Relaxed structures: P63/mmc Ru(0001) on F-43m BP(110)

12 cells of Ru(0001) on 5 of BP(110), with [1-210] along [1-11]; the film is strained by −1.2% and −3.2% in the plane and +1.2% along its normal. The learned potential PET-MAD placed the film on the substrate, for up to three pairs of terminations. DFT then relaxed up to 6 Å on each side of the interface, with the rest of the substrate held and the rest of the film rigid, and the same atoms of each slab alone.

The interface (B70P70Ru72), relaxed in r2SCAN+rVV10:
212
Lattice="-6.4021 4.527 0 -3.201 -9.0539 0 0 0 48" pbc="T T F"
P -3.201 -7.967 7.212
P -6.402 -3.44 7.212
P -3.201 -3.44 7.212
P -6.402 1.087 7.212
P -3.201 1.087 7.212
B -4.801 -7.025 7.683
B -8.002 -2.498 7.683
B -4.801 -2.498 7.683
B -1.599 -2.498 7.683
B -4.801 2.029 7.683
B -3.201 -9.05 8.931
B -6.402 -4.523 8.931
B -3.201 -4.523 8.931
B -6.402 0.004 8.931
B -3.201 0.004 8.931
P -8.002 -5.627 8.953
P -4.801 -5.627 8.953
P -8.002 -1.1 8.953
P -4.801 -1.1 8.953
P -1.6 -1.1 8.953
P -3.2 -7.926 10.551
B -4.801 -6.792 10.564
P -6.401 -3.399 10.551
P -3.2 -3.399 10.551
B -8.002 -2.265 10.564
B -4.801 -2.265 10.564
B -1.599 -2.265 10.564
P -6.401 1.128 10.551
P -3.2 1.128 10.551
B -4.801 2.262 10.564
P -4.802 -5.659 12.157
B -6.402 -4.527 12.157
B -3.201 -4.527 12.157
P -8.003 -1.132 12.157
P -4.802 -1.132 12.157
P -1.601 -1.132 12.157
B -6.402 0 12.157
B -3.201 0 12.157
B 0 0 12.157
P -4.802 3.395 12.157
P -3.201 -7.922 13.758
B -4.802 -6.79 13.758
P -6.402 -3.395 13.758
P -3.201 -3.395 13.758
B -8.003 -2.264 13.758
B -4.802 -2.264 13.758
B -1.6 -2.264 13.758
P -6.402 1.132 13.758
P -3.201 1.132 13.758
B -4.802 2.263 13.758
P -4.802 -5.659 15.358
B -6.402 -4.527 15.358
B -3.201 -4.527 15.358
P -8.003 -1.132 15.358
P -4.802 -1.132 15.358
P -1.601 -1.132 15.358
B -6.402 0 15.358
B -3.201 0 15.358
B 0 0 15.358
P -4.802 3.395 15.358
P -3.201 -7.922 16.959
B -4.802 -6.79 16.959
P -6.402 -3.395 16.959
P -3.201 -3.395 16.959
B -8.003 -2.264 16.959
B -4.802 -2.264 16.959
B -1.6 -2.264 16.959
P -6.402 1.132 16.959
P -3.201 1.132 16.959
B -4.802 2.263 16.959
P -4.802 -5.659 18.559
B -6.402 -4.527 18.559
B -3.201 -4.527 18.559
P -8.003 -1.132 18.559
P -4.802 -1.132 18.559
P -1.601 -1.132 18.559
B -6.402 0 18.559
B -3.201 0 18.559
B 0 0 18.559
P -4.802 3.395 18.559
P -3.201 -7.922 20.16
B -4.802 -6.79 20.16
P -6.402 -3.395 20.16
P -3.201 -3.395 20.16
B -8.003 -2.264 20.16
B -4.802 -2.264 20.16
B -1.6 -2.264 20.16
P -6.402 1.132 20.16
P -3.201 1.132 20.16
B -4.802 2.263 20.16
P -4.802 -5.659 21.76
B -6.402 -4.527 21.76
B -3.201 -4.527 21.76
P -8.003 -1.132 21.76
P -4.802 -1.132 21.76
P -1.601 -1.132 21.76
B -6.402 0 21.76
B -3.201 0 21.76
B 0 0 21.76
P -4.802 3.395 21.76
P -3.207 -7.926 23.355
B -4.804 -6.791 23.357
P -6.405 -3.396 23.366
P -3.201 -3.399 23.383
B -8.005 -2.262 23.362
B -4.801 -2.265 23.354
B -1.601 -2.266 23.364
P -6.398 1.132 23.367
P -3.2 1.129 23.365
B -4.801 2.265 23.353
P -4.805 -5.645 24.948
B -6.401 -4.532 24.963
B -3.205 -4.538 24.996
P -1.616 -1.154 24.983
P -7.997 -1.113 24.96
P -4.793 -1.139 24.956
B -6.395 0.001 24.971
B -3.196 -0.007 24.968
B -0.008 -0.006 24.951
P -4.803 3.39 24.952
P -3.196 -7.882 26.525
B -4.801 -6.772 26.513
B -7.981 -2.252 26.518
B -4.786 -2.292 26.526
B -4.788 2.226 26.53
P -6.391 -3.39 26.559
B -1.644 -2.32 26.585
P -6.423 1.122 26.594
P -3.172 1.13 26.574
P -3.235 -3.466 26.66
P -8.057 -5.591 28
B -0.022 0 28
P -4.743 -1.089 28.061
P -1.514 -1.148 28.136
B -6.283 0.041 28.188
B -3.178 0.051 28.18
P -4.733 -5.963 28.277
B -6.662 -4.268 28.282
P -7.769 -1.525 28.334
B -3.535 -4.333 28.441
Ru -3.056 -5.984 29.893
Ru -5.227 -4.445 29.924
Ru -7.312 -3.026 30.01
Ru -4.703 0.766 30.04
Ru -5.472 -7.154 30.118
Ru -6.845 2.303 30.144
Ru -3.314 -8.651 30.156
Ru -7.619 -5.644 30.227
Ru -2.812 -3.332 30.162
Ru -4.912 -1.856 30.226
Ru -2.555 -0.723 30.209
Ru -7.059 -0.287 30.199
Ru -3.939 -7.23 32.204
Ru -3.666 -4.601 32.233
Ru -5.828 -3.128 32.23
Ru -5.543 -0.451 32.248
Ru -5.277 2.154 32.239
Ru -6.053 -5.74 32.251
Ru -8.215 -4.211 32.267
Ru -1.285 -3.468 32.261
Ru -3.412 -1.977 32.297
Ru -7.963 -1.603 32.28
Ru -1 -0.829 32.256
Ru -3.161 0.678 32.282
Ru -3.319 -8.636 34.409
Ru -5.448 -7.142 34.4
Ru -3.055 -6.007 34.379
Ru -7.587 -5.622 34.383
Ru -5.189 -4.492 34.368
Ru -2.794 -3.363 34.407
Ru -7.322 -2.98 34.384
Ru -4.925 -1.861 34.423
Ru -2.518 -0.715 34.388
Ru -7.058 -0.354 34.401
Ru -4.657 0.79 34.389
Ru -6.786 2.299 34.385
Ru -3.936 -7.245 36.575
Ru -6.069 -5.736 36.575
Ru -3.669 -4.604 36.575
Ru -8.204 -4.227 36.575
Ru -1.268 -3.473 36.575
Ru -5.803 -3.095 36.575
Ru -3.402 -1.964 36.575
Ru -7.937 -1.586 36.575
Ru -1.001 -0.832 36.575
Ru -5.536 -0.455 36.575
Ru -3.135 0.677 36.575
Ru -5.269 2.186 36.575
Ru -3.318 -8.637 38.742
Ru -5.452 -7.128 38.742
Ru -3.051 -5.996 38.742
Ru -7.586 -5.619 38.742
Ru -5.185 -4.487 38.742
Ru -2.784 -3.355 38.742
Ru -7.319 -2.978 38.742
Ru -4.918 -1.846 38.742
Ru -2.518 -0.715 38.742
Ru -7.053 -0.337 38.742
Ru -4.652 0.794 38.742
Ru -6.786 2.303 38.742
Ru -3.934 -7.242 40.823
Ru -6.068 -5.733 40.823
Ru -3.668 -4.601 40.823
Ru -8.202 -4.224 40.823
Ru -1.267 -3.47 40.823
Ru -5.802 -3.092 40.823
Ru -3.401 -1.961 40.823
Ru -7.936 -1.583 40.823
Ru -1 -0.829 40.823
Ru -5.535 -0.452 40.823
Ru -3.134 0.68 40.823
Ru -5.268 2.189 40.823

The strained slab of P63/mmc Ru(0001) alone (Ru72), relaxed in r2SCAN+rVV10:
72
Lattice="-6.4021 4.527 0 -3.201 -9.0539 0 0 0 24" pbc="T T F"
Ru -3.337 -8.614 6.654
Ru -5.471 -7.105 6.654
Ru -3.07 -5.973 6.654
Ru -7.605 -5.596 6.654
Ru -5.204 -4.464 6.654
Ru -2.803 -3.332 6.654
Ru -7.338 -2.955 6.654
Ru -4.937 -1.824 6.654
Ru -2.537 -0.692 6.654
Ru -7.071 -0.315 6.654
Ru -4.67 0.817 6.654
Ru -6.804 2.326 6.654
Ru -3.957 -7.219 8.73
Ru -6.091 -5.71 8.73
Ru -3.69 -4.578 8.73
Ru -8.225 -4.201 8.73
Ru -1.289 -3.447 8.73
Ru -5.824 -3.069 8.73
Ru -3.423 -1.938 8.73
Ru -7.958 -1.56 8.73
Ru -1.022 -0.806 8.73
Ru -5.557 -0.429 8.73
Ru -3.157 0.703 8.73
Ru -5.291 2.212 8.73
Ru -3.335 -8.615 10.882
Ru -5.469 -7.106 10.882
Ru -3.068 -5.974 10.882
Ru -7.603 -5.597 10.882
Ru -5.202 -4.465 10.882
Ru -2.802 -3.334 10.882
Ru -7.336 -2.956 10.882
Ru -4.936 -1.825 10.882
Ru -2.535 -0.693 10.882
Ru -7.07 -0.316 10.882
Ru -4.669 0.816 10.882
Ru -6.803 2.325 10.882
Ru -3.961 -7.214 13.071
Ru -6.095 -5.705 13.071
Ru -3.694 -4.574 13.071
Ru -8.229 -4.197 13.071
Ru -1.293 -3.442 13.071
Ru -5.828 -3.065 13.071
Ru -3.427 -1.933 13.071
Ru -7.962 -1.556 13.071
Ru -1.027 -0.801 13.071
Ru -5.561 -0.424 13.071
Ru -3.161 0.708 13.071
Ru -5.295 2.217 13.071
Ru -3.344 -8.606 15.237
Ru -5.478 -7.097 15.237
Ru -3.077 -5.966 15.237
Ru -7.612 -5.588 15.237
Ru -5.211 -4.457 15.237
Ru -2.81 -3.325 15.237
Ru -7.345 -2.948 15.237
Ru -4.944 -1.816 15.237
Ru -2.543 -0.684 15.237
Ru -7.078 -0.307 15.237
Ru -4.677 0.825 15.237
Ru -6.811 2.334 15.237
Ru -3.96 -7.212 17.318
Ru -6.094 -5.703 17.318
Ru -3.693 -4.571 17.318
Ru -8.228 -4.194 17.318
Ru -1.292 -3.439 17.318
Ru -5.827 -3.062 17.318
Ru -3.426 -1.93 17.318
Ru -7.961 -1.553 17.318
Ru -1.026 -0.798 17.318
Ru -5.56 -0.421 17.318
Ru -3.16 0.711 17.318
Ru -5.294 2.22 17.318
